Relaxed structures: Pm-3m ZrRh3(110) on R-3m KPrO2(10-14)

4 cells of ZrRh3(110) on 3 of KPrO2(10-14), with [001] along [20-2-1]; the film is strained by −1.4% and −4.4% in the plane and +2.8% along its normal. The learned potential PET-MAD placed the film on the substrate, for up to three pairs of terminations. DFT then relaxed up to 6 Å on each side of the interface, with the rest of the substrate held and the rest of the film rigid, and the same atoms of each slab alone.

The interface (21 K, 42 O, 21 Pr, 60 Rh and 20 Zr atoms), relaxed in r2SCAN+rVV10:
164
Lattice="0 7.5 0 -10.9412 0 0 0 0 44.8" pbc="T T F"
K -10.937 4.317 7.061
K -7.289 4.317 7.061
K -3.642 4.317 7.061
Pr -7.297 0.465 7.239
Pr -3.65 0.465 7.239
Pr -0.003 0.465 7.239
O -9.12 6.493 7.173
O -5.473 6.493 7.173
O -1.826 6.493 7.173
O -9.119 2.133 7.427
O -5.472 2.133 7.427
O -1.825 2.133 7.427
O -7.293 0.746 9.589
O -3.646 0.746 9.589
O 0.001 0.746 9.589
Pr -9.121 2.377 9.796
Pr -5.474 2.377 9.796
Pr -1.827 2.377 9.796
K -9.115 6.088 9.852
K -5.468 6.088 9.852
K -1.821 6.088 9.852
O -7.295 3.954 10.039
O -3.647 3.954 10.039
O 0 3.954 10.039
O -9.118 2.56 12.291
O -5.471 2.56 12.291
O -1.824 2.56 12.291
K -7.294 0.406 12.481
K -3.647 0.406 12.481
K 0 0.406 12.481
Pr -7.294 4.156 12.481
Pr -3.647 4.156 12.481
Pr 0 4.156 12.481
O -9.118 5.753 12.67
O -5.471 5.753 12.67
O -1.824 5.753 12.67
O -7.294 4.333 14.905
O -3.647 4.333 14.905
O 0 4.333 14.905
K -9.118 2.18 15.094
K -5.471 2.18 15.094
K -1.824 2.18 15.094
Pr -9.118 5.93 15.094
Pr -5.471 5.93 15.094
Pr -1.824 5.93 15.094
O -7.294 0.026 15.283
O -3.647 0.026 15.283
O 0 0.026 15.283
O -9.118 6.107 17.519
O -5.471 6.107 17.519
O -1.824 6.107 17.519
Pr -7.294 0.203 17.708
Pr -3.647 0.203 17.708
Pr 0 0.203 17.708
K -7.294 3.953 17.708
K -3.647 3.953 17.708
K 0 3.953 17.708
O -9.118 1.8 17.897
O -5.471 1.8 17.897
O -1.824 1.8 17.897
O -7.299 0.399 20.112
O -3.649 0.399 20.13
O -0.007 0.402 20.107
Pr -9.118 1.99 20.306
Pr -1.827 1.989 20.33
K -9.108 5.724 20.272
K -1.843 5.727 20.325
Pr -5.481 1.986 20.354
K -5.473 5.727 20.357
O -7.302 3.581 20.532
O -0.004 3.587 20.483
O -3.657 3.572 20.617
O -9.141 2.113 22.745
O -5.561 2.119 22.791
O -1.753 2.134 22.772
K -10.922 7.486 22.769
K -7.37 7.492 22.819
Pr -10.925 3.808 22.893
O -9.136 5.41 22.887
K -3.601 7.494 22.865
Pr -7.337 3.789 22.968
Pr -3.638 3.757 23.037
O -5.512 5.365 23.027
O -1.797 5.368 23.013
Rh -6.214 1.905 24.943
Rh -9.075 1.952 24.891
Rh -9.062 5.639 24.943
Rh -1.068 1.944 25.007
Rh -6.249 5.672 25.004
Rh -1.083 5.631 25.058
Rh -3.625 1.881 25.293
Rh -3.648 5.717 25.278
Rh -7.742 0.054 26.324
Zr -10.465 0.044 26.358
Zr -10.465 3.799 26.401
Rh -7.739 3.788 26.362
Rh -2.264 0.046 26.531
Zr -5.06 3.798 26.52
Rh -2.293 3.793 26.507
Zr -5.059 0.04 26.558
Rh -9.111 1.917 27.767
Rh -6.406 1.925 27.845
Rh -0.875 1.921 27.812
Rh -9.111 5.676 27.786
Rh -0.873 5.675 27.829
Rh -3.644 1.928 27.935
Rh -6.409 5.67 27.863
Rh -3.641 5.668 27.926
Rh -10.472 0.051 29.226
Rh -10.468 3.793 29.245
Rh -5.024 0.047 29.302
Zr -2.253 0.048 29.313
Zr -7.764 0.051 29.265
Zr -7.765 3.794 29.274
Rh -5.027 3.798 29.292
Zr -2.251 3.797 29.311
Rh -9.114 1.923 30.691
Rh -6.378 1.923 30.691
Rh -3.643 1.923 30.691
Rh -0.908 1.923 30.691
Rh -9.114 5.673 30.691
Rh -6.378 5.673 30.691
Rh -3.643 5.673 30.691
Rh -0.908 5.673 30.691
Zr -10.481 0.048 32.115
Rh -7.746 0.048 32.115
Zr -5.011 0.048 32.115
Rh -2.275 0.048 32.115
Zr -10.481 3.798 32.115
Rh -7.746 3.798 32.115
Zr -5.011 3.798 32.115
Rh -2.275 3.798 32.115
Rh -9.117 1.923 33.525
Rh -6.374 1.922 33.526
Rh -3.647 1.923 33.525
Rh -0.903 1.922 33.526
Rh -9.117 5.673 33.525
Rh -6.374 5.672 33.526
Rh -3.647 5.673 33.525
Rh -0.903 5.672 33.526
Zr -7.746 0.048 34.936
Zr -2.275 0.048 34.936
Zr -7.746 3.798 34.936
Zr -2.275 3.798 34.936
Rh -10.479 0.047 34.979
Rh -5.009 0.047 34.979
Rh -10.479 3.797 34.979
Rh -5.009 3.797 34.979
Rh -9.11 1.921 36.398
Rh -6.379 1.923 36.397
Rh -3.639 1.921 36.398
Rh -0.908 1.923 36.397
Rh -9.11 5.671 36.398
Rh -6.379 5.673 36.397
Rh -3.639 5.671 36.398
Rh -0.908 5.673 36.397
Zr -10.478 0.047 37.651
Rh -7.744 0.047 37.729
Zr -5.008 0.047 37.651
Rh -2.274 0.047 37.729
Zr -10.478 3.797 37.651
Rh -7.744 3.797 37.729
Zr -5.008 3.797 37.651
Rh -2.274 3.797 37.729

The strained slab of Pm-3m ZrRh3(110) alone (60 Rh and 20 Zr atoms), relaxed in r2SCAN+rVV10:
80
Lattice="0 7.5 0 -10.9412 0 0 0 0 25.6" pbc="T T F"
Rh -9.118 1.963 6.505
Rh -6.419 1.964 6.505
Rh -3.647 1.963 6.505
Rh -0.948 1.964 6.505
Rh -9.117 5.713 6.505
Rh -6.419 5.714 6.505
Rh -3.647 5.713 6.505
Rh -0.948 5.714 6.505
Zr -10.504 0.088 7.789
Rh -7.768 0.088 7.825
Zr -5.033 0.089 7.789
Rh -2.298 0.088 7.825
Zr -10.504 3.839 7.789
Rh -7.768 3.838 7.825
Zr -5.033 3.838 7.788
Rh -2.298 3.838 7.825
Rh -9.14 1.964 9.228
Rh -6.397 1.964 9.228
Rh -3.67 1.964 9.228
Rh -0.926 1.964 9.228
Rh -9.14 5.714 9.228
Rh -6.397 5.713 9.228
Rh -3.67 5.713 9.228
Rh -0.926 5.713 9.228
Rh -10.504 0.089 10.631
Rh -5.033 0.088 10.631
Rh -10.504 3.839 10.631
Rh -5.033 3.839 10.631
Zr -7.769 0.089 10.655
Zr -2.298 0.089 10.655
Zr -7.769 3.839 10.656
Zr -2.298 3.839 10.655
Rh -9.137 1.964 12.051
Rh -6.401 1.964 12.051
Rh -3.666 1.964 12.051
Rh -0.931 1.964 12.051
Rh -9.137 5.714 12.051
Rh -6.401 5.714 12.051
Rh -3.666 5.714 12.051
Rh -0.931 5.714 12.051
Zr -10.504 0.089 13.476
Rh -7.769 0.089 13.476
Zr -5.034 0.089 13.476
Rh -2.299 0.089 13.476
Zr -10.504 3.839 13.476
Rh -7.769 3.839 13.476
Zr -5.034 3.839 13.476
Rh -2.299 3.839 13.476
Rh -9.14 1.964 14.885
Rh -6.397 1.963 14.886
Rh -3.67 1.964 14.885
Rh -0.927 1.963 14.886
Rh -9.14 5.714 14.885
Rh -6.397 5.713 14.886
Rh -3.67 5.714 14.885
Rh -0.927 5.713 14.886
Rh -10.502 0.088 16.34
Zr -7.769 0.089 16.296
Rh -5.032 0.088 16.34
Zr -2.298 0.089 16.296
Rh -10.502 3.838 16.34
Zr -7.769 3.839 16.296
Rh -5.032 3.838 16.34
Zr -2.298 3.839 16.296
Rh -9.133 1.962 17.759
Rh -6.402 1.964 17.758
Rh -3.663 1.962 17.759
Rh -0.932 1.964 17.758
Rh -9.133 5.712 17.759
Rh -6.402 5.714 17.758
Rh -3.663 5.712 17.759
Rh -0.932 5.714 17.758
Zr -10.501 0.088 19.012
Zr -5.031 0.088 19.012
Zr -10.501 3.838 19.012
Zr -5.031 3.838 19.012
Rh -7.767 0.088 19.09
Rh -2.297 0.088 19.09
Rh -7.767 3.838 19.09
Rh -2.297 3.838 19.09

The interface (21 K, 42 O, 21 Pr, 60 Rh and 20 Zr atoms), relaxed in r2SCAN+rVV10:
164
Lattice="0 7.5 0 -10.9412 0 0 0 0 44.8" pbc="T T F"
K -10.937 4.317 6.995
K -7.289 4.317 6.995
K -3.642 4.317 6.995
O -9.12 6.493 7.107
O -5.473 6.493 7.107
O -1.826 6.493 7.107
Pr -7.297 0.465 7.173
Pr -3.65 0.465 7.173
Pr -0.003 0.465 7.173
O -9.119 2.133 7.361
O -5.472 2.133 7.361
O -1.825 2.133 7.361
O -7.293 0.746 9.524
O -3.646 0.746 9.524
O 0.001 0.746 9.524
Pr -9.121 2.377 9.731
Pr -5.474 2.377 9.731
Pr -1.827 2.377 9.731
K -9.115 6.088 9.786
K -5.468 6.088 9.786
K -1.821 6.088 9.786
O -7.295 3.954 9.973
O -3.647 3.954 9.973
O 0 3.954 9.973
O -9.118 2.56 12.226
O -5.471 2.56 12.226
O -1.824 2.56 12.226
K -7.294 0.406 12.415
K -3.647 0.406 12.415
K 0 0.406 12.415
Pr -7.294 4.156 12.415
Pr -3.647 4.156 12.415
Pr 0 4.156 12.415
O -9.118 5.753 12.604
O -5.471 5.753 12.604
O -1.824 5.753 12.604
O -7.294 4.333 14.839
O -3.647 4.333 14.839
O 0 4.333 14.839
K -9.118 2.18 15.028
K -5.471 2.18 15.028
K -1.824 2.18 15.028
Pr -9.118 5.93 15.028
Pr -5.471 5.93 15.028
Pr -1.824 5.93 15.028
O -7.294 0.026 15.217
O -3.647 0.026 15.217
O 0 0.026 15.217
O -9.118 6.107 17.453
O -5.471 6.107 17.453
O -1.824 6.107 17.453
Pr -7.294 0.203 17.642
Pr -3.647 0.203 17.642
Pr 0 0.203 17.642
K -7.294 3.953 17.642
K -3.647 3.953 17.642
K 0 3.953 17.642
O -9.118 1.8 17.831
O -5.471 1.8 17.831
O -1.824 1.8 17.831
O -7.283 0.398 20.027
O -0.011 0.398 20.027
O -3.647 0.377 20.096
K -9.116 5.699 20.101
Pr -9.118 2 20.179
Pr -5.463 1.974 20.319
Pr -1.831 1.974 20.319
K -5.441 5.694 20.343
K -1.852 5.694 20.342
O -7.254 3.567 20.397
O -0.04 3.567 20.397
O -3.647 3.511 20.711
O -9.118 2.083 22.539
O -9.117 5.386 22.642
K -10.778 7.444 22.59
K -7.455 7.444 22.59
Pr -10.787 3.781 22.811
Pr -7.448 3.779 22.812
O -5.69 2.067 22.943
O -1.603 2.067 22.944
K -3.646 7.449 22.85
O -5.67 5.368 23.153
O -1.623 5.368 23.152
Pr -3.647 3.729 23.285
Rh -9.117 1.612 24.856
Rh -9.117 5.892 24.898
Zr -6.248 1.803 25.119
Zr -1.046 1.803 25.118
Zr -6.263 5.677 25.178
Zr -1.031 5.677 25.178
Rh -3.647 1.708 25.397
Rh -3.647 5.803 25.416
Rh -10.486 3.729 26.176
Rh -7.749 3.729 26.177
Rh -5.024 3.739 26.44
Rh -2.27 3.739 26.439
Rh -10.467 0.015 26.552
Rh -7.769 0.015 26.553
Rh -5.083 0.007 26.713
Rh -2.211 0.007 26.713
Zr -9.118 1.946 27.885
Rh -6.411 1.96 27.94
Rh -0.883 1.96 27.94
Zr -9.118 5.555 27.867
Rh -6.415 5.545 27.959
Rh -0.878 5.545 27.959
Zr -3.647 1.935 28.083
Zr -3.647 5.57 28.075
Rh -10.463 0.002 29.366
Rh -7.773 0.002 29.366
Rh -5.049 0.005 29.419
Rh -2.245 0.005 29.419
Rh -10.47 3.752 29.429
Rh -7.765 3.752 29.429
Rh -5.044 3.753 29.445
Rh -2.251 3.753 29.445
Rh -9.118 1.88 30.817
Zr -6.382 1.88 30.817
Rh -3.647 1.88 30.817
Zr -0.912 1.88 30.817
Rh -9.118 5.63 30.817
Zr -6.382 5.63 30.817
Rh -3.647 5.63 30.817
Zr -0.912 5.63 30.817
Rh -10.485 0.005 32.242
Rh -7.75 0.005 32.242
Rh -5.015 0.005 32.242
Rh -2.28 0.005 32.242
Rh -10.485 3.755 32.242
Rh -7.75 3.755 32.242
Rh -5.015 3.755 32.242
Rh -2.28 3.755 32.242
Zr -9.118 1.88 33.646
Rh -6.381 1.879 33.642
Zr -3.647 1.88 33.646
Rh -0.911 1.879 33.642
Zr -9.118 5.63 33.646
Rh -6.381 5.629 33.642
Zr -3.647 5.63 33.646
Rh -0.911 5.629 33.642
Rh -10.49 0.005 35.056
Rh -7.741 0.005 35.056
Rh -5.019 0.005 35.056
Rh -2.27 0.005 35.056
Rh -10.49 3.755 35.056
Rh -7.741 3.755 35.056
Rh -5.019 3.755 35.056
Rh -2.27 3.755 35.056
Rh -9.115 1.878 36.449
Rh -3.644 1.878 36.449
Rh -9.115 5.628 36.449
Rh -3.644 5.628 36.449
Zr -6.381 1.879 36.498
Zr -0.91 1.879 36.498
Zr -6.381 5.629 36.498
Zr -0.91 5.629 36.498
Rh -10.444 0.001 37.78
Rh -7.78 0.004 37.78
Rh -4.974 0.001 37.78
Rh -2.309 0.004 37.78
Rh -10.444 3.751 37.78
Rh -7.78 3.754 37.78
Rh -4.974 3.751 37.78
Rh -2.309 3.754 37.78

The strained slab of Pm-3m ZrRh3(110) alone (60 Rh and 20 Zr atoms), relaxed in r2SCAN+rVV10:
80
Lattice="0 7.5 0 -10.9412 0 0 0 0 25.6" pbc="T T F"
Rh -9.119 1.965 6.506
Rh -3.648 1.965 6.506
Rh -9.119 5.715 6.506
Rh -3.648 5.715 6.506
Zr -6.383 1.965 6.586
Zr -0.913 1.965 6.586
Zr -6.383 5.715 6.586
Zr -0.913 5.715 6.586
Rh -10.476 0.09 7.808
Rh -7.761 0.09 7.808
Rh -5.006 0.09 7.808
Rh -2.29 0.09 7.808
Rh -10.476 3.84 7.808
Rh -7.761 3.84 7.808
Rh -5.006 3.84 7.808
Rh -2.29 3.84 7.808
Rh -6.383 1.965 9.249
Rh -0.913 1.965 9.249
Rh -6.383 5.715 9.249
Rh -0.913 5.715 9.249
Zr -9.119 1.965 9.324
Zr -3.648 1.965 9.324
Zr -9.119 5.715 9.324
Zr -3.648 5.715 9.324
Rh -10.496 0.09 10.722
Rh -7.742 0.09 10.722
Rh -5.025 0.09 10.722
Rh -2.271 0.09 10.722
Rh -10.496 3.84 10.722
Rh -7.742 3.84 10.722
Rh -5.025 3.84 10.722
Rh -2.271 3.84 10.722
Rh -9.119 1.965 12.126
Zr -6.383 1.965 12.126
Rh -3.648 1.965 12.126
Zr -0.913 1.965 12.126
Rh -9.119 5.715 12.126
Zr -6.383 5.715 12.126
Rh -3.648 5.715 12.126
Zr -0.913 5.715 12.126
Rh -10.486 0.09 13.55
Rh -7.751 0.09 13.55
Rh -5.016 0.09 13.55
Rh -2.281 0.09 13.55
Rh -10.486 3.84 13.55
Rh -7.751 3.84 13.55
Rh -5.016 3.84 13.55
Rh -2.281 3.84 13.55
Zr -9.119 1.965 14.955
Rh -6.382 1.964 14.951
Zr -3.648 1.965 14.955
Rh -0.912 1.964 14.951
Zr -9.119 5.715 14.955
Rh -6.382 5.714 14.951
Zr -3.648 5.715 14.955
Rh -0.912 5.714 14.951
Rh -10.491 0.09 16.364
Rh -7.742 0.09 16.364
Rh -5.021 0.09 16.364
Rh -2.272 0.09 16.364
Rh -10.491 3.84 16.364
Rh -7.742 3.84 16.364
Rh -5.021 3.84 16.364
Rh -2.272 3.84 16.364
Rh -9.116 1.963 17.758
Zr -6.382 1.964 17.807
Rh -3.646 1.963 17.758
Zr -0.911 1.964 17.807
Rh -9.116 5.713 17.758
Zr -6.382 5.714 17.807
Rh -3.646 5.713 17.758
Zr -0.911 5.714 17.807
Rh -10.445 0.087 19.088
Rh -7.781 0.089 19.089
Rh -4.975 0.087 19.088
Rh -2.31 0.089 19.089
Rh -10.445 3.837 19.088
Rh -7.781 3.84 19.089
Rh -4.975 3.837 19.088
Rh -2.31 3.84 19.089
